Relaxed point defects in BeZnSi2As4 (I-4)

Each is one defect in a periodic cell, named by the atoms that it adds and removes. Nearby atoms may have rearranged, and its site needn't be the most stable one. Unless it was free, the lattice is the bulk crystal's, which may come from another functional.

Bi in place of one Si atom (As24Be6BiSi11Zn6, charge -1), loosely relaxed in r2SCAN:
48
Lattice="2.732 -8.196 -5.4069 2.732 8.196 -5.4069 8.196 -2.732 5.4069" pbc="T T T"
Zn 5.434 -2.767 -8.191
As 7.133 1.603 -6.955
As 3.832 -1.552 -6.904
As 6.849 -4.017 -6.677
As 9.45 -1.399 -6.733
As 4.035 4.071 -6.72
Si 5.45 -5.461 -5.423
Be 8.19 -2.778 -5.415
Be 13.627 -2.757 -5.383
Si 10.895 -0.051 -5.431
Bi 5.496 0.031 -5.352
Be 8.243 2.716 -5.365
As 6.899 -6.914 -4.214
As 9.497 -4.051 -4.174
As 4.095 -3.993 -4.159
As 12.257 -1.468 -4.118
As 9.55 1.374 -4.098
As 6.8 3.995 -4.123
As 4.107 6.891 -4.128
As 7.095 -1.712 -3.88
As 3.794 1.667 -3.9
Si 5.526 -8.161 -2.778
Zn 2.715 -5.438 -2.797
Zn 8.173 -5.48 -2.722
Si 5.517 -2.832 -2.659
Si 10.843 -2.765 -2.747
Si 10.92 2.708 -2.707
Si 5.376 2.793 -2.663
Zn 8.171 5.44 -2.728
Zn 2.671 -0.024 -2.634
Zn 8.246 -0.038 -2.626
As 6.751 1.376 -1.361
As 9.587 -6.864 -1.314
As 4.199 -1.387 -1.334
As 9.622 4.097 -1.316
As 6.792 -4.169 -1.215
As 9.692 -1.365 -1.237
As 1.238 1.339 -1.246
Be 5.511 -0.009 -0.066
Be 10.866 -5.49 -0.036
Si 2.74 -2.737 -0.027
Si 8.224 -2.728 0.009
Be 10.902 0.058 0.009
Si 8.167 2.734 -0.017
As 9.521 1.282 1.236
As 9.571 -4.185 1.304
As 6.817 -1.317 1.28
Si 8.188 -0.019 2.697

Bi in place of one Si atom (As24Be6BiSi11Zn6, charge -3), loosely relaxed in r2SCAN:
48
Lattice="2.732 -8.196 -5.4069 2.732 8.196 -5.4069 8.196 -2.732 5.4069" pbc="T T T"
Si 8.143 -0.056 -8.111
Zn 5.467 -2.724 -8.017
Zn 5.372 2.698 -8.009
As 9.434 -1.476 -6.705
As 3.974 -1.397 -6.684
As 6.899 1.336 -6.702
As 3.966 4.094 -6.673
As 6.685 -3.983 -6.36
Si 10.917 -0.096 -5.396
Si 5.431 -0.022 -5.408
Si 5.357 -5.449 -5.263
Be 8.122 -2.708 -5.263
Si 5.453 5.319 -5.248
As 9.624 -4.06 -4.158
As 4.029 1.394 -4.246
As 9.557 1.381 -4.154
As 6.785 -6.953 -4.102
As 12.318 -1.494 -4.11
As 4.016 6.904 -4.112
As 3.958 -4.046 -3.993
As 6.796 -1.373 -4.04
Bi 5.511 3.366 -3.084
Zn 8.293 -5.539 -2.844
Si 5.409 -2.717 -2.655
Si 10.908 -2.749 -2.682
Zn 2.779 0.027 -2.703
Zn 8.257 5.409 -2.661
Zn 8.107 0.098 -2.645
As 6.902 -4.136 -1.485
As 9.577 -1.331 -1.36
As 9.615 -6.868 -1.292
As 1.3 1.337 -1.267
As 9.651 4.038 -1.281
As 4.085 -1.36 -1.25
As 6.732 1.357 -1.185
Be 5.706 -5.598 -0.2
Be 10.879 -5.488 0.036
Si 8.175 -2.737 -0.033
Be 5.464 -0.05 0.031
Be 10.873 -0.034 -0.049
Si 8.241 2.628 0.017
Be 10.918 5.448 0
As 4.851 -3.871 0.706
As 9.555 -4.149 1.282
As 6.841 -1.299 1.351
As 9.643 1.291 1.352
Si 8.192 -5.484 2.663
Si 8.243 -0.005 2.727

Bi in place of one Si atom (As24Be6BiSi11Zn6, charge -2, atomic moments summing to 0.3 μB), loosely relaxed in r2SCAN:
48
Lattice="2.732 -8.196 -5.4069 2.732 8.196 -5.4069 8.196 -2.732 5.4069" pbc="T T T"
Si 8.153 -0.066 -8.118
Zn 5.453 -2.784 -8.048
Zn 5.363 2.693 -8.038
As 9.43 -1.462 -6.709
As 3.997 -1.41 -6.722
As 6.875 1.33 -6.735
As 3.964 4.116 -6.712
As 6.635 -3.978 -6.348
Si 10.894 -0.075 -5.412
Si 5.424 -0.022 -5.417
Si 5.33 -5.481 -5.255
Be 8.133 -2.714 -5.292
As 7.253 4.308 -4.657
As 9.566 -4.059 -4.166
As 4.048 1.438 -4.25
As 9.526 1.42 -4.168
As 6.792 -6.962 -4.106
As 12.297 -1.493 -4.127
As 6.802 -1.39 -4.075
As 4.064 6.812 -4.121
As 3.948 -4.042 -4.009
Zn 8.251 -5.53 -2.803
Zn 2.73 0.081 -2.785
Si 10.904 -2.769 -2.705
Si 5.429 -2.73 -2.694
Zn 8.18 0.018 -2.7
Bi 5.633 3.058 -2.703
Zn 8.18 5.428 -2.717
As 6.875 -4.127 -1.441
As 4.141 -1.253 -1.384
As 9.609 -6.869 -1.303
As 9.616 -1.355 -1.342
As 1.283 1.312 -1.261
As 9.603 4.055 -1.32
As 6.854 1.199 -1.116
Be 5.588 -5.521 -0.199
Si 2.769 -2.696 -0.108
Be 10.901 -5.493 0.006
Si 8.191 -2.74 -0.029
Be 10.89 -0.004 -0.047
Be 10.91 5.397 0.004
Be 5.439 -0.061 0.062
Si 8.254 2.662 0.054
As 9.566 -4.168 1.259
As 6.833 -1.321 1.335
As 9.632 1.237 1.348
Si 8.17 -5.463 2.652
Si 8.221 -0.038 2.736

Bi in place of one Si atom (As48Be12BiSi23Zn12, charge +1), relaxed in r2SCAN:
96
Lattice="-8.196 -8.196 -5.4069 8.196 -8.196 -5.4069 5.464 -5.464 10.8138" pbc="T T T"
Zn -0.033 -13.6 -8.178
As 1.602 -14.824 -6.881
As -1.436 -12.299 -6.705
As 4.063 -12.278 -6.712
Bi -0.004 -16.387 -5.404
Be -2.773 -13.596 -5.417
Be 2.798 -13.608 -5.393
Si -5.47 -10.908 -5.416
Si -0.004 -10.924 -5.408
Si 5.48 -10.907 -5.416
Be 2.703 -8.21 -5.403
As 4.093 -14.954 -4.107
As 1.37 -12.364 -4.117
As 6.835 -12.377 -4.138
As -6.833 -9.465 -4.118
As -1.375 -9.491 -4.11
As 4.051 -9.511 -4.134
As -4.037 -6.883 -4.148
As 1.379 -6.897 -4.1
As 6.836 -6.907 -4.114
As -1.561 -14.786 -3.926
Zn 8.237 -10.967 -2.769
Si -5.398 -8.187 -2.757
Si 5.404 -8.19 -2.754
Si 5.467 -13.654 -2.708
Zn -2.73 -10.914 -2.694
Zn 2.72 -10.932 -2.697
Si 0.002 -8.199 -2.703
Zn -2.711 -5.463 -2.7
Zn 2.74 -5.464 -2.696
Zn 2.786 -16.353 -2.633
Si 0.001 -13.594 -2.648
As 6.596 -9.751 -1.474
As 4.194 -17.757 -1.259
As 1.28 -15.031 -1.284
As 6.768 -15.02 -1.3
As 4.14 -12.306 -1.302
As -1.303 -12.235 -1.25
As -4.171 -9.56 -1.287
As 1.302 -9.566 -1.289
As -1.29 -6.824 -1.294
As 4.174 -6.822 -1.284
As 1.304 -4.106 -1.293
Be 5.478 -16.365 0.001
Si -2.714 -13.664 0.016
Si 2.72 -13.665 0.012
Si 8.198 -13.658 0.007
Be 5.402 -10.965 0.01
Be 0.01 -10.897 0.029
Si -2.727 -8.191 0.003
Si 2.732 -8.191 0.007
Be 0.009 -5.469 -0.01
As 1.356 -17.689 1.301
As 6.843 -17.659 1.271
As 4.107 -15.09 1.298
As 9.58 -15.082 1.304
As -4.082 -12.239 1.316
As 1.357 -12.215 1.305
As 6.827 -12.21 1.289
As -1.352 -9.61 1.312
As 4.108 -9.627 1.301
As 1.36 -6.753 1.3
As 4.09 -4.132 1.307
As 9.758 -9.786 1.476
Si 2.731 -16.389 2.701
Si 8.205 -16.38 2.704
Zn 0.01 -13.654 2.708
Zn 5.471 -13.655 2.69
Zn 10.939 -13.662 2.714
Si -2.719 -10.918 2.712
Si 2.74 -10.927 2.709
Zn 0.012 -8.183 2.712
Si 2.73 -5.453 2.706
Si 8.199 -10.983 2.756
Zn 5.415 -8.228 2.773
As 1.444 -15.009 4.108
As 6.887 -15.019 4.102
As -1.423 -12.295 4.114
As 4.051 -12.298 4.102
As 6.911 -9.56 4.122
As 1.447 -9.54 4.108
As 4.009 -6.82 4.143
As 1.432 -4.082 4.115
As 9.5 -12.343 4.151
Be 2.762 -13.659 5.383
Be -2.723 -13.642 5.401
Si 0.017 -10.919 5.395
Si 5.467 -10.929 5.416
Si 10.924 -10.929 5.418
Be 2.728 -8.193 5.425
Be 8.198 -8.201 5.416
Be 2.777 -2.782 5.397
As 4.096 -9.487 6.709
As 6.859 -6.902 6.71
Si 5.477 -8.194 8.111
As 4.189 -6.81 9.519

Bi in place of one Si atom (As48Be12BiSi23Zn12, atomic moments summing to 0.5 μB), relaxed in r2SCAN:
96
Lattice="-8.196 -8.196 -5.4069 8.196 -8.196 -5.4069 5.464 -5.464 10.8138" pbc="T T T"
Zn -0.005 -13.613 -8.177
As 1.651 -14.792 -6.901
As -1.435 -12.312 -6.714
As 4.076 -12.275 -6.709
Bi -0.001 -16.382 -5.407
Be -2.783 -13.592 -5.407
Be 2.809 -13.603 -5.403
Si -5.484 -10.896 -5.406
Si -0.007 -10.936 -5.414
Si 5.486 -10.896 -5.422
Be 2.695 -8.221 -5.404
As -4.021 -6.889 -4.175
As 4.088 -14.956 -4.102
As 1.366 -12.372 -4.116
As 6.836 -12.378 -4.149
As -1.38 -9.501 -4.118
As 4.037 -9.512 -4.146
As -6.834 -9.445 -4.106
As 1.377 -6.902 -4.099
As 6.83 -6.915 -4.097
As -1.599 -14.75 -3.909
Zn 8.219 -10.954 -2.767
Si -5.386 -8.157 -2.755
Si -0.032 -13.592 -2.654
Si 5.464 -13.649 -2.713
Zn -2.738 -10.918 -2.692
Zn 2.716 -10.936 -2.702
Si -0.007 -8.204 -2.709
Si 5.397 -8.222 -2.746
Zn -2.716 -5.469 -2.709
Zn 2.74 -5.466 -2.695
Zn 2.78 -16.374 -2.634
As 6.56 -9.781 -1.482
As 1.264 -15.038 -1.303
As 6.769 -15.011 -1.304
As 4.125 -12.315 -1.298
As -4.173 -9.558 -1.29
As 1.298 -9.564 -1.288
As -1.293 -6.828 -1.296
As 4.174 -6.826 -1.287
As 1.302 -4.103 -1.293
As 4.201 -17.755 -1.247
As -1.302 -12.223 -1.239
Be 5.472 -21.829 -0.001
Be 5.487 -16.36 -0.001
Si -2.706 -13.67 0.018
Si 2.701 -13.681 0
Si 8.201 -13.652 0.004
Be 5.394 -10.975 -0.001
Be 0.003 -10.891 0.036
Si -2.733 -8.192 0.003
Si 2.735 -8.192 0.006
Be 0.004 -5.471 -0.016
As 1.355 -17.696 1.295
As 6.846 -17.651 1.262
As 4.097 -15.097 1.29
As 9.575 -15.08 1.309
As -4.077 -12.245 1.304
As 1.354 -12.215 1.302
As 6.83 -12.211 1.287
As -1.357 -9.606 1.32
As 4.111 -9.63 1.303
As 1.36 -6.752 1.296
As 4.079 -4.128 1.296
As 9.784 -9.827 1.491
Si 2.729 -16.398 2.699
Si 8.204 -16.383 2.708
Zn 0.01 -13.656 2.708
Zn 5.469 -13.657 2.672
Zn 10.94 -13.656 2.715
Si 8.227 -10.995 2.75
Si -2.728 -10.919 2.713
Si 2.741 -10.929 2.704
Zn 0.012 -8.176 2.713
Si 2.732 -5.452 2.706
Zn 5.419 -8.216 2.771
As 1.442 -15.016 4.107
As 6.876 -15.02 4.095
As -1.424 -12.293 4.111
As 4.059 -12.296 4.093
As 6.915 -9.572 4.105
As 1.452 -9.537 4.104
As 1.43 -4.076 4.107
As 9.496 -12.36 4.166
As 4.003 -6.822 4.152
Be 2.771 -13.661 5.365
Si 0.021 -10.916 5.386
Si 5.473 -10.928 5.412
Si 10.929 -10.94 5.421
Be 2.723 -8.187 5.431
Be 8.198 -8.214 5.4
Be 2.78 -2.792 5.406
As 4.096 -9.487 6.706
As 6.872 -6.91 6.703
Si 5.481 -8.192 8.104
As 4.201 -6.802 9.515

Bi in place of one Si atom (As24Be6BiSi11Zn6, charge +1), relaxed in HSE06:
48
Lattice="2.732 -8.196 -5.4069 2.732 8.196 -5.4069 8.196 -2.732 5.4069" pbc="T T T"
Zn 5.493 -2.78 -8.192
As 3.858 -1.552 -6.883
As 7.071 1.548 -6.871
As 6.893 -4.064 -6.684
As 9.464 -1.379 -6.699
As 4.026 4.091 -6.692
Si 5.461 -5.466 -5.417
Be 8.209 -2.76 -5.412
Be 13.647 -2.74 -5.4
Bi 5.452 0.003 -5.425
Si 10.912 -0.018 -5.413
As 6.869 -6.9 -4.165
As 9.528 -4.047 -4.154
As 4.117 -3.997 -4.145
As 12.289 -1.451 -4.127
As 9.563 1.418 -4.108
As 6.835 4.014 -4.126
As 4.101 6.91 -4.136
As 6.997 -1.569 -3.951
As 3.924 1.577 -3.942
Si 5.52 -8.2 -2.759
Zn 2.7 -5.415 -2.767
Si 10.871 -2.73 -2.757
Zn 8.198 -5.477 -2.709
Si 5.471 -2.78 -2.65
Si 10.929 2.723 -2.698
Si 5.474 2.783 -2.661
Zn 8.187 5.455 -2.702
Zn 2.687 -0.048 -2.631
Zn 8.241 0.033 -2.632
As 9.617 -6.848 -1.293
As 6.791 -4.126 -1.259
As 4.198 -1.368 -1.279
As 9.671 -1.372 -1.263
As 1.264 1.365 -1.27
As 6.746 1.372 -1.288
As 9.641 4.103 -1.298
Be 10.871 -5.496 0.01
Be 5.523 -5.448 0.04
Si 2.742 -2.734 -0.003
Si 8.209 -2.726 0.017
Be 5.495 -0.007 -0.001
Be 10.908 0.047 0.004
Si 8.194 2.738 -0.016
As 9.567 -4.179 1.298
As 6.822 -1.306 1.295
As 9.533 1.278 1.261
Si 8.186 -0.009 2.705

Bi in place of one Si atom (As24Be6BiSi11Zn6, atomic moments summing to 0.5 μB), relaxed in HSE06:
48
Lattice="2.732 -8.196 -5.4069 2.732 8.196 -5.4069 8.196 -2.732 5.4069" pbc="T T T"
Zn 5.473 -2.771 -8.192
As 3.828 -1.574 -6.897
As 7.114 1.581 -6.897
As 6.876 -4.04 -6.677
As 9.457 -1.38 -6.702
As 4.037 4.094 -6.691
Si 5.459 -5.462 -5.418
Be 8.199 -2.764 -5.411
Be 13.638 -2.743 -5.388
Bi 5.459 0.003 -5.415
Si 10.909 -0.033 -5.412
As 6.888 -6.906 -4.188
As 9.517 -4.04 -4.171
As 4.109 -3.991 -4.149
As 12.274 -1.462 -4.113
As 9.564 1.403 -4.096
As 6.825 4.009 -4.122
As 4.11 6.917 -4.127
As 7.043 -1.624 -3.921
As 3.876 1.625 -3.922
Si 5.531 -8.171 -2.76
Zn 2.713 -5.422 -2.769
Zn 8.194 -5.471 -2.715
Si 5.501 -2.801 -2.655
Si 10.861 -2.757 -2.749
Si 10.935 2.719 -2.698
Si 5.432 2.794 -2.661
Zn 8.185 5.456 -2.706
Zn 2.685 -0.03 -2.625
Zn 8.249 0 -2.622
As 9.602 -6.854 -1.292
As 4.213 -1.376 -1.3
As 1.247 1.361 -1.255
As 6.749 1.382 -1.318
As 9.639 4.097 -1.299
As 6.796 -4.139 -1.233
As 9.699 -1.369 -1.247
Be 5.528 -5.457 0.048
Be 10.864 -5.494 -0.004
Si 2.749 -2.722 -0.004
Si 8.221 -2.718 0.009
Be 5.51 -0.003 -0.028
Be 10.913 0.056 0.011
Si 8.182 2.737 -0.012
As 9.531 1.281 1.248
As 9.569 -4.174 1.301
As 6.827 -1.304 1.291
Si 8.187 -0.001 2.706

Bi in place of one Si atom (As24Be6BiSi11Zn6, charge -1), relaxed in HSE06:
48
Lattice="2.732 -8.196 -5.4069 2.732 8.196 -5.4069 8.196 -2.732 5.4069" pbc="T T T"
Zn 5.444 -2.765 -8.196
As 3.83 -1.553 -6.895
As 7.133 1.592 -6.929
As 6.853 -4.029 -6.676
As 9.444 -1.395 -6.725
As 4.027 4.083 -6.71
Si 5.451 -5.467 -5.419
Be 8.182 -2.78 -5.42
Be 13.626 -2.754 -5.381
Si 10.898 -0.053 -5.432
Bi 5.48 0.024 -5.359
Be 8.248 2.715 -5.36
As 6.898 -6.923 -4.215
As 4.097 -3.992 -4.162
As 9.496 -4.039 -4.186
As 12.254 -1.474 -4.118
As 9.556 1.374 -4.1
As 6.801 3.993 -4.127
As 4.115 6.906 -4.135
As 7.08 -1.706 -3.903
As 3.797 1.662 -3.912
Si 5.529 -8.159 -2.772
Zn 2.717 -5.437 -2.783
Zn 8.179 -5.474 -2.723
Si 5.515 -2.833 -2.664
Si 10.843 -2.772 -2.75
Si 10.919 2.71 -2.71
Si 5.376 2.791 -2.673
Zn 8.178 5.446 -2.726
Zn 2.668 -0.028 -2.629
Zn 8.238 -0.043 -2.627
As 6.746 1.389 -1.354
As 9.597 -6.867 -1.307
As 4.21 -1.392 -1.328
As 9.63 4.091 -1.309
As 6.782 -4.163 -1.211
As 9.698 -1.377 -1.235
As 1.231 1.345 -1.241
Be 5.512 -0.003 -0.069
Be 10.869 -5.49 -0.034
Si 2.743 -2.733 -0.025
Si 8.218 -2.726 0.009
Be 10.901 0.054 0.006
Si 8.169 2.737 -0.013
As 9.521 1.274 1.229
As 9.564 -4.191 1.293
As 6.82 -1.302 1.275
Si 8.192 -0.017 2.697
